Relaxed structures: amorphous SiO2/HfO2 with an oxide layer of 50% Cs and 50% Zr

Each slab has the added oxide between SiO2 below and HfO2 above. Learned potentials melted, quenched and relaxed it. DFT then relaxed only its middle, for up to 12 steps.

A slab (Cs4Hf24O106Si24Zr4), relaxed in r2SCAN:
162
Lattice="10.5 0 0 0 10.5 0 0 0 30" pbc="T T F"
O 1.267 0.123 5.279
O 0.49 7.967 5.383
O 6.557 0.323 5.473
O 2.345 2.781 5.451
O 9.202 10.196 5.52
O 3.813 0.568 5.591
O 9.549 5.747 5.771
Si 2.338 1.19 5.908
O 1.743 5.409 5.936
O 5.148 8.707 5.88
Si 0.176 9.542 5.851
O 7.135 4.186 6.097
Si 5.132 10.328 6.136
O 4.388 4.452 6.164
Si 0.481 6.482 6.169
O 7.004 6.656 6.192
Si 2.765 4.144 6.306
Si 7.849 10.387 6.404
Si 8.097 5.47 6.472
Si 6.256 7.944 6.811
Si 5.749 4.013 6.987
O 7.51 8.94 7.075
O 1.971 1.234 7.492
O 5.652 2.505 7.541
O 0.181 9.492 7.465
O 7.8 0.941 7.666
O 0.517 6.892 7.743
O 5.297 0.058 7.762
O 2.685 3.723 7.876
O 8.501 5.274 8.048
O 5.387 7.601 8.142
Si 6.307 1.23 8.313
O 5.978 4.854 8.378
Si 0.326 8.301 8.533
Si 2.272 2.344 8.621
Si 7.328 5.236 9.199
O 1.689 8.546 9.445
O 9.563 8.303 9.492
O 3.4 2.007 9.726
O 7.306 6.763 9.677
Si 5.924 7.592 9.672
O 6.427 1.444 9.893
Cs 2.163 5.562 10.301
O 6.307 9.041 10.275
O 7.126 4.276 10.492
O 5.012 6.81 10.779
O 2.062 0.199 10.992
Si 9.707 7.726 11.048
Si 1.784 9.105 10.996
O 10.002 6.201 11.109
Si 3.165 1.342 11.221
Si 6.166 1.27 11.495
O 4.623 0.834 11.688
O 0.374 8.754 11.659
O 4.459 4.089 11.814
Si 6.104 4.135 11.793
O 8.436 8.366 11.828
Si 7.024 9.069 11.757
O 2.969 8.441 11.859
O 7.115 0.134 12.139
O 2.591 2.403 12.278
O 6.553 2.644 12.271
Si 5.438 6.766 12.393
O 6.428 5.486 12.647
Cs 9.652 3.45 12.708
O 6.115 8.186 12.76
Si 3.368 3.642 13.064
O 2.132 4.677 13.265
O 4.141 6.636 13.302
Si 3.074 7.893 13.424
O 1.67 7.191 13.751
Si 1.346 5.694 14.338
O 4.172 3.288 14.367
O 10.25 5.533 14.365
O 3.55 8.962 14.467
Cs 9.814 9.234 14.48
O 1.724 5.54 15.889
O 1.932 2.243 16.084
O 1.488 9.944 16.237
Zr 3.945 2.486 16.295
O 5.727 1.602 16.367
Zr 3.455 9.28 16.526
O 8.965 4.113 16.639
Hf 10.242 5.589 16.561
Cs 6.156 6.303 16.596
O 5.485 9.459 16.736
O 9.43 7.389 16.793
O 8.734 10.318 16.955
Zr 1.14 1.063 17.446
Zr 6.799 0.317 17.515
O 3.335 0.57 17.645
O 4.045 3.792 17.686
O 3.212 7.819 17.774
Hf 9.358 8.808 18.162
O 10.324 5.276 18.518
O 10.197 2.093 18.564
Hf 8.809 3.704 18.61
O 0.63 9.788 18.713
O 7.411 2.165 18.765
O 7.455 5.178 18.904
O 7.563 9.133 18.905
O 2.094 2.056 19.182
O 2.2 5.629 19.21
O 5.613 0.345 19.272
O 5.562 7.304 19.421
Hf 3.264 3.898 19.551
Hf 3.553 7.195 19.618
Hf 3.602 0.575 19.684
O 10.096 7.645 19.953
O 4.443 2.327 20.325
O 4.484 5.281 20.285
O 4.085 9.143 20.276
Hf 0.561 5.709 20.367
Hf 6.217 9.032 20.44
Hf 6.436 1.989 20.526
O 9.87 3.878 20.519
Hf 6.461 5.704 20.494
Hf 0.475 2.159 20.563
Hf 0.611 9.274 20.714
O 10.006 0.4 20.877
O 2.105 0.292 21.09
O 1.878 3.843 21.098
O 7.095 3.802 21.137
O 1.978 7.433 21.055
O 7.167 0.278 21.211
O 7.305 7.41 21.194
O 0.758 2.103 22.765
O 6.005 2.108 22.771
O 0.75 5.607 22.769
O 6.002 5.603 22.756
O 0.751 9.097 22.771
O 6.005 9.098 22.764
O 3.282 2.101 22.964
O 8.531 2.105 22.959
O 3.276 5.602 22.958
O 8.529 5.605 22.968
O 3.279 9.101 22.959
O 8.53 9.106 22.972
Hf 2.166 3.852 23.248
Hf 7.415 3.855 23.249
Hf 7.417 7.354 23.249
Hf 2.167 0.351 23.25
Hf 7.418 0.355 23.255
Hf 2.161 7.352 23.253
Hf 10.002 2.104 24.348
Hf 4.752 5.601 24.341
Hf 4.751 9.099 24.346
Hf 4.75 2.102 24.354
Hf 10 5.604 24.356
Hf 10.002 9.103 24.358
O 0.795 0.354 24.721
O 6.044 0.351 24.722
O 0.795 3.855 24.721
O 6.045 3.859 24.721
O 6.043 7.348 24.717
O 0.794 7.354 24.731
O 3.604 0.35 24.777
O 8.855 0.36 24.783
O 3.604 3.853 24.775
O 8.853 3.852 24.778
O 3.603 7.352 24.773
O 8.852 7.355 24.783

A slab (Cs4Hf24O106Si24Zr4), relaxed in r2SCAN:
162
Lattice="10.5 0 0 0 10.5 0 0 0 30" pbc="T T F"
O 7.506 3.908 5.172
O 10.264 2.8 5.449
O 5.923 6.235 5.362
Si 6.281 4.722 5.933
Si 8.931 3.667 5.958
O 4.933 3.802 6.005
O 3.517 6.931 5.99
O 5.306 8.948 6.003
O 1.143 0.468 6.079
O 2.437 2.69 6.086
Si 5.055 7.336 6.227
O 4.754 1.205 6.297
O 9.44 5.187 6.268
Si 0.943 2.064 6.364
O 1.452 8.335 6.485
Si 3.985 2.627 6.634
O 1.377 5.684 6.81
Si 2.263 7.018 6.994
Si 4.836 10.209 6.962
Si 1.723 9.815 7.064
O 8.547 2.899 7.341
O 6.855 5.044 7.422
O 3.308 9.922 7.389
Si 10.419 5.594 7.489
O 5.298 7.05 7.814
O 0.447 2.175 7.934
O 3.798 2.827 8.238
O 10.167 6.987 8.265
O 5.816 10.239 8.268
Si 6.586 6.3 8.406
Si 9.658 3 8.519
O 7.691 7.498 8.472
O 1.031 9.946 8.486
O 2.628 7.058 8.574
O 10.247 4.505 8.671
Si 9.046 7.481 9.365
Si 3.552 2.78 9.812
O 6.48 5.542 9.8
O 3.979 9.098 9.789
Si 5.251 10.059 9.794
O 9.08 2.459 9.872
O 9.607 8.879 9.907
Si 3.052 7.791 9.965
Si 0.599 9.536 10.011
O 4.712 1.033 10.411
O 2.149 2.803 10.394
O 1.638 8.37 10.569
O 4.792 3.418 10.667
O 8.691 6.535 10.666
O 6.382 9.493 10.771
O 3.83 6.725 10.888
O 0.505 0.222 11.084
Si 7.387 5.619 11.138
O 7.04 1.932 11.289
Si 8.467 2.686 11.339
Si 5.467 2.156 11.437
O 8.136 4.253 11.619
Cs 1.162 5.015 11.835
O 6.239 5.989 12.207
Si 4.679 6.595 12.35
O 9.543 2.106 12.363
Si 6.356 9.076 12.366
Si 0.214 0.908 12.569
O 5.035 8.187 12.666
O 7.749 8.328 12.655
O 5.07 2.182 12.99
O 6.15 10.44 13.197
O 1.432 1.455 13.377
O 3.757 5.868 13.369
O 9.903 10.286 13.48
Si 5.831 1.232 14.134
Zr 8.867 8.817 14.231
Cs 2.884 9.296 14.616
O 7.106 1.92 14.835
Cs 2.948 3.536 14.903
O 10.156 7.72 15.247
O 7.255 9.171 15.287
O 4.875 1.047 15.418
Cs 9.894 2.266 15.685
O 5.886 6.905 15.872
O 8.425 5.55 15.995
Si 6.449 8.326 16.43
Zr 6.546 5.164 16.581
Zr 9.942 6.421 16.828
Zr 6.336 1.75 16.856
O 0.779 4.959 16.926
O 5.044 3.76 17.02
O 5.175 9.133 17.024
O 7.605 3.352 17.193
O 7.628 8.051 17.526
O 7.619 0.425 17.617
O 10.209 7.968 18.433
O 6.601 5.635 18.514
O 5.296 1.013 18.556
O 2.673 2.868 18.584
O 2.58 0.134 18.694
O 9.886 2.866 18.686
O 2.809 5.382 18.747
O 10.04 0.026 18.826
Hf 1.047 4.127 18.829
O 9.611 5.448 18.763
Hf 8.313 9.473 18.809
Hf 4.427 9.625 18.801
Hf 4.346 3.989 18.962
O 2.918 8.159 19.03
Hf 8.144 3.943 19.103
Hf 1.15 9.271 19.267
O 6.234 3.321 19.396
O 5.582 8.316 19.729
Hf 2.725 1.51 20.26
Hf 9.872 1.503 20.27
Hf 2.71 6.612 20.287
Hf 6.449 6.687 20.27
Hf 9.794 6.741 20.302
O 8.171 7.887 20.261
Hf 6.166 1.582 20.37
O 7.848 0.066 20.534
O 1.043 2.632 20.523
O 8.158 2.535 20.568
O 4.295 2.716 20.619
O 1.034 5.324 20.61
O 4.585 5.593 20.613
O 0.999 7.854 20.696
O 1.069 0.074 20.823
O 4.468 0.098 20.755
O 8.074 5.335 20.772
O 2.773 1.23 22.415
O 6.274 1.234 22.415
O 9.774 1.229 22.416
O 2.772 6.478 22.399
O 6.27 6.482 22.399
O 9.776 6.478 22.402
O 2.773 3.948 22.6
O 9.777 3.948 22.598
O 6.275 3.953 22.602
O 2.772 9.203 22.607
O 6.274 9.207 22.61
O 9.773 9.203 22.606
Hf 1.025 5.065 22.881
Hf 4.523 5.064 22.881
Hf 8.027 5.064 22.879
Hf 1.023 10.317 22.898
Hf 4.523 10.317 22.897
Hf 8.024 10.318 22.9
Hf 2.774 2.48 23.998
Hf 6.275 2.482 23.997
Hf 9.776 2.482 23.997
Hf 2.772 7.724 23.988
Hf 6.273 7.724 23.988
Hf 9.773 7.726 23.99
O 1.027 1.183 24.374
O 4.525 1.183 24.373
O 8.025 1.185 24.374
O 1.024 3.627 24.416
O 4.523 3.625 24.414
O 8.027 3.627 24.412
O 1.026 6.428 24.358
O 4.522 6.427 24.356
O 8.022 6.43 24.352
O 1.021 8.87 24.42
O 4.521 8.868 24.418
O 8.024 8.87 24.421

A slab (Cs4Hf24O106Si24Zr4), relaxed in r2SCAN:
162
Lattice="10.5 0 0 0 10.5 0 0 0 30" pbc="T T F"
O 0.204 5.249 5.384
O 2.096 7.242 5.518
O 9.776 2.42 5.639
O 10 7.893 5.74
O 7.37 8.236 5.723
O 7.091 1.838 5.785
O 8.949 10.359 5.848
O 4.869 7.239 5.854
Si 0.604 6.722 6.005
Si 10.411 3.842 6.221
Si 8.625 1.405 6.271
Si 8.78 8.806 6.321
O 4.255 3.054 6.389
Si 3.409 7.758 6.362
O 3.461 9.398 6.387
Si 6.324 7.329 6.575
Si 5.748 2.313 6.672
O 1.421 3.504 6.804
O 7.015 5.874 6.764
O 9.135 4.276 7.134
O 5.224 0.851 7.194
Si 2.862 2.906 7.311
Si 3.783 0.12 7.418
O 2.651 1.291 7.38
O 6.499 3.457 7.544
Si 7.624 4.631 7.588
O 0.657 6.54 7.622
O 3.221 7.095 7.84
O 8.755 1.414 7.914
O 6.136 8.044 8.039
O 8.639 8.682 7.97
Si 1.826 6.92 8.664
O 3.176 3.6 8.769
Si 7.291 8.768 8.929
O 3.758 9.966 8.879
O 7.843 4.937 9.152
O 7.026 10.352 9.177
O 1.528 8.414 9.264
Si 8.222 0.995 9.372
O 1.871 5.736 9.706
O 7.619 2.352 9.95
Si 2.698 9.35 9.918
Si 2.941 4.581 10.012
O 9.306 0.45 10.445
O 4.308 5.323 10.429
Si 7.832 3.907 10.468
O 7.214 8.132 10.471
O 2.215 0.185 10.673
O 3.43 8.343 10.925
O 6.358 3.939 11.233
O 2.295 3.834 11.276
O 8.96 4.171 11.499
Si 5.277 5.011 11.687
Si 9.841 0.205 11.983
Cs 0.178 6.302 11.997
Si 6.694 7.834 12.037
Cs 6.074 1.065 12.098
Si 2.153 0.643 12.229
O 6.079 6.316 12.166
O 0.642 1.166 12.331
O 10.281 9.18 12.258
Si 3.74 8.5 12.514
O 5.371 8.735 12.458
O 3.142 1.879 12.689
Si 2.909 3.496 12.731
O 4.369 4.247 12.837
O 2.97 9.925 13.009
O 8.73 0.405 13.162
O 7.825 8.058 13.151
O 2.932 7.429 13.354
O 1.936 3.894 13.909
Zr 9.327 9.161 14.197
Cs 8.036 4.509 14.331
O 0.714 10.08 14.574
O 0.134 7.54 14.655
Zr 2.218 8.626 15.01
O 4.212 8.763 15.188
O 0.135 2.426 15.289
Si 1.202 3.644 15.366
O 0.324 5.012 15.534
Cs 4.692 1.563 15.586
Si 0.317 6.582 15.985
O 9.211 9.982 16.177
Zr 0.317 0.681 16.262
O 6.85 6.742 16.276
O 2.336 3.244 16.419
O 1.872 7.01 16.377
Hf 5.652 8.313 16.446
O 6.564 10.026 16.4
O 2.177 10.101 16.523
O 9.616 6.954 16.967
O 9.068 1.545 17.992
Hf 7.893 6.405 18.013
O 4.247 8.274 17.955
Hf 7.712 10.382 18.044
O 9.09 4.654 18.138
O 1.18 1.276 18.152
O 3.731 1.429 18.244
O 6.513 1.58 18.165
O 6.6 4.742 18.208
O 3.84 4.927 18.166
O 1.325 4.959 18.307
O 6.981 8.347 18.313
Hf 2.642 3.245 18.476
Zr 2.634 6.602 18.514
O 1.518 8.414 18.498
Hf 2.623 10.182 18.552
Hf 7.871 3.133 18.681
O 9.405 9.929 19.315
O 9.341 6.745 19.627
Hf 10.408 1.347 19.718
Hf 5.185 1.398 19.733
Hf 5.23 4.932 19.722
Hf 10.422 4.903 19.709
Hf 5.436 8.344 19.736
Hf 0.037 8.336 19.806
O 4.155 10.04 19.9
O 4.107 3.184 19.967
O 4.096 6.716 19.963
O 6.689 10.243 20.019
O 1.335 3.064 20.1
O 9.313 3.076 20.11
O 6.627 6.575 20.143
O 1.348 6.578 20.231
O 1.337 10.255 20.229
O 6.598 3.121 20.254
O 0.22 1.383 21.848
O 5.469 1.382 21.849
O 0.219 4.881 21.845
O 0.218 8.388 21.847
O 5.469 8.381 21.847
O 5.469 4.882 21.851
O 2.748 1.386 22.042
O 7.998 1.38 22.047
O 2.748 4.885 22.044
O 7.996 4.879 22.044
O 2.747 8.387 22.039
O 7.997 8.383 22.046
Hf 1.633 3.135 22.33
Hf 6.882 3.129 22.334
Hf 1.633 6.637 22.328
Hf 6.883 6.631 22.332
Hf 1.63 10.136 22.328
Hf 6.882 10.132 22.333
Hf 4.216 1.383 23.434
Hf 9.47 1.381 23.436
Hf 4.219 4.884 23.435
Hf 9.47 4.88 23.431
Hf 4.217 8.385 23.431
Hf 9.469 8.384 23.433
O 0.265 3.135 23.804
O 5.513 3.132 23.807
O 0.265 6.636 23.801
O 5.515 6.636 23.807
O 0.261 10.136 23.803
O 5.507 10.132 23.801
O 3.071 3.136 23.859
O 8.323 3.132 23.861
O 3.073 6.637 23.854
O 8.325 6.631 23.856
O 3.066 10.136 23.858
O 8.318 10.132 23.866

A slab (Cs4Hf24O106Si24Zr4), relaxed in r2SCAN:
162
Lattice="10.5 0 0 0 10.5 0 0 0 30" pbc="T T F"
O 7.592 0.254 5.346
O 5.003 0.852 5.336
O 8.409 8.034 5.351
O 2.281 0.068 5.622
O 10.147 10.115 5.572
O 7.334 5.437 5.723
O 4.732 4.597 5.786
O 6.743 2.852 5.891
Si 8.635 9.6 5.873
Si 6.46 1.243 6.006
Si 3.574 0.929 6.134
O 3.147 2.494 6.089
O 2.041 4.934 6.059
O 9.927 5.965 6.156
Si 8.407 6.592 6.181
Si 6.264 4.363 6.341
Si 3.355 4.049 6.474
Si 0.918 10.482 6.52
Si 0.693 5.272 6.927
O 0.814 1.424 7.243
O 8.428 9.501 7.482
O 3.861 0.274 7.61
O 6.341 0.931 7.598
O 0.218 3.897 7.592
O 7.872 6.981 7.673
O 0.94 9.397 7.724
O 5.873 8.886 7.789
O 6.105 4.55 7.973
O 3.555 4.084 8.1
O 1.153 6.205 8.155
Si 7.405 8.448 8.178
Si 0.314 2.493 8.333
Si 5.293 10.36 8.251
O 9.287 2.164 8.726
Si 4.897 4.13 9.013
Si 0.541 9.408 9.318
O 5.291 2.699 9.675
Si 1.032 6.563 9.7
O 9.761 10.322 9.715
O 1.161 2.48 9.76
O 0.167 7.92 9.784
O 7.552 8.461 9.777
O 5.142 10.391 9.843
Si 9.027 1.223 10.007
O 5.106 7.529 10.064
O 1.788 9.879 10.241
O 7.461 1.261 10.287
O 4.559 5.058 10.268
O 2.519 6.765 10.279
O 0.173 5.435 10.476
Si 6.342 2.309 10.837
Si 4.035 6.512 10.777
Si 6.502 7.844 10.833
O 9.707 1.846 11.361
Si 0.773 2.314 11.358
O 6.98 3.661 11.436
O 7.128 6.506 11.49
Si 5.167 10.31 11.46
Si 2.106 10.084 11.823
O 6.172 9.074 11.893
O 5.641 1.318 11.964
O 3.7 10.068 12.03
O 1.621 1.15 12.129
Si 0.011 5.135 12.061
O 0.835 3.694 12.237
Si 7.336 5.06 12.278
O 4.196 6.697 12.332
O 8.966 4.889 12.481
O 1.482 8.957 12.79
O 0.65 6.355 12.883
O 6.469 5.096 13.587
Si 0.768 7.771 13.739
Zr 5.264 7.096 14.05
O 9.813 8.412 14.032
Cs 7.998 1.846 14.109
O 4.806 8.949 14.598
Cs 3.619 3.078 14.757
O 4.163 6.011 15.139
O 1.572 7.416 15.087
O 6.961 7.249 15.205
Zr 8.381 8.515 15.489
O 7.239 10.131 15.819
Cs 1.425 10.223 16.335
Zr 5.285 9.697 16.428
Cs 6.658 4.752 16.633
Zr 2.832 6.543 16.562
O 4.233 0.786 16.787
O 4 8.107 17.018
O 9.329 8.052 17.045
O 3.266 4.702 17.145
O 2.44 6.735 18.634
O 5.379 9.662 18.593
O 5.235 2.813 18.684
O 2.718 2.625 18.847
O 10.452 2.765 18.822
O 10.388 6.157 18.848
O 0.026 9.93 18.795
O 7.983 2.786 18.851
O 5.031 6.226 18.864
O 7.897 6.177 18.885
O 2.798 9.826 18.892
O 8.052 9.838 18.91
Hf 4.044 1.043 18.977
Hf 3.979 4.381 19.041
Hf 9.262 8.01 19.089
Hf 4.018 8.067 19.167
Hf 9.293 1.038 19.317
Hf 9.295 4.495 19.352
Hf 6.58 2.762 20.333
Hf 1.323 6.322 20.331
Hf 6.654 9.744 20.343
O 5.482 0.977 20.431
Hf 1.381 2.744 20.361
Hf 6.528 6.252 20.369
Hf 1.393 9.813 20.363
O 0.229 8.059 20.514
O 5.485 4.467 20.576
O 5.48 8.056 20.595
O 0.212 1.049 20.728
O 0.235 4.5 20.721
O 2.732 4.598 20.652
O 2.767 1.027 20.799
O 2.746 8.018 20.824
O 7.994 8.012 20.778
O 7.987 1.044 20.855
O 7.99 4.496 20.868
O 1.601 2.777 22.477
O 6.85 2.78 22.488
O 1.598 6.281 22.481
O 6.846 6.283 22.494
O 1.597 9.772 22.477
O 6.844 9.776 22.49
O 4.13 2.776 22.678
O 9.377 2.778 22.683
O 4.128 6.276 22.675
O 9.375 6.278 22.682
O 4.126 9.774 22.683
O 9.373 9.774 22.686
Hf 3.016 1.025 22.96
Hf 8.265 1.026 22.972
Hf 3.014 4.526 22.96
Hf 8.262 4.527 22.975
Hf 3.011 8.024 22.963
Hf 8.259 8.026 22.977
Hf 0.355 2.774 24.066
Hf 5.6 2.775 24.072
Hf 0.349 6.275 24.068
Hf 5.594 6.275 24.075
Hf 0.353 9.772 24.067
Hf 5.598 9.774 24.075
O 1.648 1.022 24.431
O 6.895 1.028 24.443
O 1.648 4.521 24.434
O 6.894 4.523 24.449
O 1.648 8.028 24.441
O 4.453 1.027 24.494
O 9.708 1.026 24.495
O 4.451 4.528 24.492
O 9.707 4.528 24.497
O 4.451 8.022 24.494
O 6.894 8.03 24.455
O 9.706 8.023 24.499

A slab (Cs4Hf24O106Si24Zr4), relaxed in r2SCAN:
162
Lattice="10.5 0 0 0 10.5 0 0 0 30" pbc="T T F"
O 1.678 7.81 5.267
O 2.26 10.498 5.5
O 1.025 2.388 5.709
O 9.948 6.637 5.732
O 1.518 5.007 5.764
O 4.038 8.484 5.919
O 7.526 5.428 6.038
Si 1.042 6.544 6.048
Si 2.509 8.99 6.025
Si 2.102 1.363 6.375
O 3.497 2.172 6.365
O 5.747 3.474 6.439
O 5.216 6.1 6.399
O 5.687 0.768 6.525
Si 0.705 3.779 6.484
O 9.637 4.157 6.458
Si 9.001 5.64 6.586
Si 6.244 4.941 6.885
Si 4.938 7.596 6.927
Si 4.978 2.168 6.979
O 6.199 8.6 7.199
O 1.365 6.654 7.647
O 2.074 9.091 7.577
Si 6.011 10.142 7.666
O 1.629 1.094 7.923
O 0.963 3.523 8.086
O 8.922 6.267 8.078
O 7.383 0.137 8.334
O 4.189 7.248 8.295
O 9.574 1.588 8.383
O 6.573 4.87 8.492
O 4.911 2.234 8.622
Si 1.471 7.997 8.573
Si 0.591 2.062 8.726
O 4.709 10.22 8.692
O 10.448 8.305 9
Si 8.236 1.189 9.202
O 7.396 2.526 9.403
Si 9.482 7.012 9.418
Si 4.741 0.998 9.723
Si 6.989 4.022 9.794
Si 3.91 7.47 9.864
O 2.337 7.88 9.93
O 8.271 7.83 10.16
O 0.72 2.114 10.332
O 4.148 6.014 10.419
O 8.203 4.745 10.491
O 10.182 6.077 10.54
O 8.6 0.555 10.62
O 3.507 1.365 10.721
O 5.837 0.385 10.811
O 5.737 3.91 10.812
O 4.61 8.547 10.833
Si 4.561 4.85 11.404
O 3.262 3.898 11.504
Si 5.578 9.509 11.716
Si 9.174 5.178 11.752
Si 8.345 8.073 11.757
Si 0.466 2.545 11.879
Si 3.353 2.375 12.021
O 10.469 4.061 12.066
O 6.867 8.623 12.112
Si 8.84 0.392 12.189
O 9.314 9.315 12.327
O 8.849 6.731 12.493
Cs 1.91 9.417 12.544
O 10.022 1.416 12.602
O 1.868 2.167 12.656
O 4.998 5.434 12.813
O 8.181 4.44 12.956
O 4.503 2.218 13.128
O 4.911 9.986 13.099
O 7.61 0.679 13.181
Zr 6.473 4.663 13.955
Zr 5.892 1.041 14.081
Cs 2.191 5.274 14.652
O 6.507 2.794 15.027
O 6.928 6.195 14.973
O 4.873 4.683 15.531
Cs 8.826 8.274 15.456
Cs 9.395 3.612 15.858
O 5.947 0.41 16.005
O 5.77 8.327 16.143
Hf 5.561 6.359 16.531
O 0.038 6.099 16.607
O 3.559 2.13 16.722
Zr 5.181 3.124 16.741
O 3.616 6.445 16.93
Si 5.355 9.664 16.894
O 3.833 9.928 17.293
O 6.944 5.12 17.482
Hf 3.268 1.002 18.432
O 4.614 4.345 18.431
Hf 0.167 6.443 18.433
O 6.098 9.702 18.397
O 5.529 1.909 18.495
O 1.572 2.263 18.538
O 8.826 7.526 18.489
O 1.878 7.566 18.54
O 8.791 2.213 18.624
O 5.486 7.029 18.713
O 8.955 10.232 18.682
O 1.58 10.29 18.684
Hf 3.434 6.181 18.854
Hf 7.202 0.869 19.064
O 1.619 5.053 19.067
Zr 7.418 6.183 19.093
Hf 0.028 1.053 19.16
O 9.305 5.1 19.4
Hf 5.214 3.429 20.148
Hf 5.37 8.665 20.148
Hf 1.918 8.828 20.097
O 3.56 2.255 20.184
Hf 1.957 3.47 20.172
Hf 8.923 8.793 20.163
Hf 8.678 3.45 20.26
O 3.737 10.128 20.341
O 3.618 7.611 20.382
O 0.125 7.744 20.374
O 6.995 2.32 20.502
O 7.186 7.694 20.534
O 0.058 2.649 20.557
O 6.969 4.827 20.592
O 3.635 4.822 20.698
O 7.092 10.203 20.67
O 0.048 10.309 20.722
O 1.835 3.808 22.31
O 5.337 3.808 22.311
O 8.837 3.809 22.313
O 1.836 9.058 22.298
O 5.334 9.06 22.299
O 8.837 9.063 22.297
O 1.835 1.084 22.493
O 5.336 1.085 22.497
O 8.836 1.089 22.495
O 1.836 6.332 22.504
O 5.337 6.332 22.503
O 8.837 6.335 22.493
Hf 0.085 5.217 22.794
Hf 3.586 5.218 22.795
Hf 7.087 5.217 22.795
Hf 0.085 10.47 22.781
Hf 3.584 10.468 22.779
Hf 7.086 10.471 22.78
Hf 1.836 2.55 23.889
Hf 5.336 2.55 23.891
Hf 8.836 2.551 23.893
Hf 1.836 7.806 23.886
Hf 5.337 7.807 23.885
Hf 8.837 7.805 23.88
O 7.082 9.096 24.249
O 0.086 1.401 24.311
O 3.584 1.401 24.309
O 7.086 1.401 24.313
O 0.087 3.844 24.266
O 3.585 3.843 24.264
O 7.085 3.843 24.267
O 0.081 6.656 24.315
O 3.587 6.656 24.318
O 7.09 6.657 24.315
O 0.085 9.096 24.251
O 3.584 9.097 24.253

A slab (Cs4Hf24O106Si24Zr4), relaxed in r2SCAN:
162
Lattice="10.5 0 0 0 10.5 0 0 0 30" pbc="T T F"
O 0.426 2.668 5.238
O 5.72 2.302 5.303
O 3.056 2.138 5.36
O 8.345 2.953 5.391
O 6.562 4.777 5.869
Si 6.883 3.196 5.998
Si 9.728 3.36 6.099
Si 4.426 1.811 6.151
Si 1.737 2.535 6.194
O 10.031 4.957 6.224
O 4.343 6.039 6.193
O 3.531 8.483 6.271
O 1.696 6.511 6.372
O 4.562 0.267 6.528
Si 3.181 6.99 6.773
Si 5.746 5.693 6.918
O 1.871 3.975 6.962
Si 0.891 5.282 7.064
O 1.403 1.349 7.27
O 6.633 6.939 7.406
Si 4.098 9.515 7.394
O 4.299 2.592 7.574
O 6.863 2.815 7.593
O 9.836 2.84 7.653
O 9.449 0.381 8.128
Si 0.095 1.511 8.226
O 5.412 4.876 8.279
O 5.341 8.984 8.283
Si 5.512 3.273 8.393
O 3.284 7.019 8.408
O 7.892 8.933 8.455
O 2.936 9.624 8.546
O 0.522 5.616 8.602
Si 6.588 8.017 8.61
Si 8.546 10.185 9.294
Si 2.68 8.233 9.409
O 0.567 1.616 9.77
O 5.456 2.564 9.794
O 1.165 7.781 9.818
O 7.239 0.49 9.912
Si 0.306 6.376 9.992
O 9.199 6.575 10.101
O 6.664 7.296 10.068
O 9.68 10.034 10.512
Si 6.02 1.285 10.66
O 7.078 4.847 10.808
Si 7.773 6.344 10.844
O 3.475 8.56 10.789
O 4.679 0.423 10.959
Si 0.393 0.555 11.027
Cs 2.863 3.188 11.072
O 0.88 5.421 11.152
O 1.927 0.041 11.337
Si 3.485 9.98 11.673
O 6.584 2.193 11.86
O 8.813 3.458 11.944
Si 7.226 3.683 11.98
O 10.419 1.371 12.325
O 7.989 6.765 12.377
Cs 4.711 6.782 12.618
Si 1.003 5.251 12.829
Si 9.72 2.688 13.044
O 2.514 5.257 13.225
O 3.851 9.822 13.201
O 0.449 3.74 13.256
O 6.521 4.285 13.294
O 0.014 6.44 13.309
Si 8.972 6.703 13.726
O 6.29 0.694 14.327
O 8.901 2.243 14.324
O 8.555 5.34 14.534
O 8.757 8.029 14.534
Si 7.056 4.798 14.777
O 6.106 6.096 15.04
Zr 4.91 10.008 15.254
O 4.207 7.914 15.481
Cs 0.886 1.31 15.564
Zr 7.328 1.585 15.711
Cs 3.72 4.088 15.735
O 6.843 3.605 15.807
O 0.466 8.764 15.912
Si 5.637 7.321 16.032
O 6.532 8.671 15.962
O 3.127 10.223 16.137
Zr 9.025 8.634 16.476
O 8.729 0.366 16.613
Zr 2.229 8.391 16.622
O 5.668 0.791 16.746
O 2.229 6.41 17.089
O 5.489 6.641 17.449
O 8.918 6.857 17.364
O 7.415 2.012 18.449
O 1.686 9.069 18.436
O 9.727 9.238 18.413
O 0.5 1.316 18.657
O 3.8 1.788 18.654
O 0.378 4.326 18.674
O 3.913 4.428 18.721
Hf 8.997 0.639 18.757
Hf 5.658 0.736 18.803
O 4.153 9.767 18.773
O 7.24 9.903 18.771
Hf 2.123 5.582 18.87
O 7.368 4.903 18.968
Hf 9.294 5.792 19.018
Hf 2.334 0.473 19.067
Hf 5.441 5.771 19.195
O 0.656 6.754 19.584
O 3.533 6.811 19.681
Hf 0.263 8.623 20.035
Hf 7.43 3.265 20.225
O 5.901 7.434 20.208
O 8.878 7.351 20.211
O 9.118 2.055 20.316
Hf 0.407 3.045 20.298
Hf 3.867 3.106 20.311
Hf 4.101 8.576 20.347
O 5.699 2.093 20.355
Hf 7.449 8.721 20.363
O 2.153 1.902 20.57
O 2.143 4.45 20.727
O 2.171 9.66 20.74
O 9.184 9.936 20.738
O 5.578 4.529 20.822
O 9.228 4.518 20.761
O 5.676 9.906 20.823
O 0.41 3.391 22.431
O 3.913 3.391 22.427
O 7.42 3.389 22.431
O 0.41 8.642 22.42
O 3.912 8.643 22.421
O 7.415 8.638 22.423
O 0.41 0.669 22.614
O 3.914 0.669 22.617
O 7.413 0.666 22.612
O 0.408 5.916 22.623
O 3.91 5.915 22.624
O 7.413 5.915 22.623
Hf 2.158 4.801 22.913
Hf 5.661 4.803 22.915
Hf 9.16 4.798 22.918
Hf 9.161 10.048 22.901
Hf 2.16 10.055 22.901
Hf 5.662 10.052 22.904
Hf 0.41 2.134 24.01
Hf 3.913 2.138 24.009
Hf 7.414 2.131 24.01
Hf 0.409 7.39 24.006
Hf 3.908 7.391 24.007
Hf 7.411 7.388 24.009
O 2.161 0.987 24.429
O 5.665 0.987 24.433
O 9.159 0.982 24.43
O 2.163 3.428 24.384
O 5.66 3.429 24.384
O 9.162 3.426 24.392
O 2.158 6.241 24.437
O 5.66 6.243 24.436
O 9.158 6.239 24.44
O 2.158 8.682 24.373
O 5.657 8.683 24.379
O 9.161 8.681 24.379
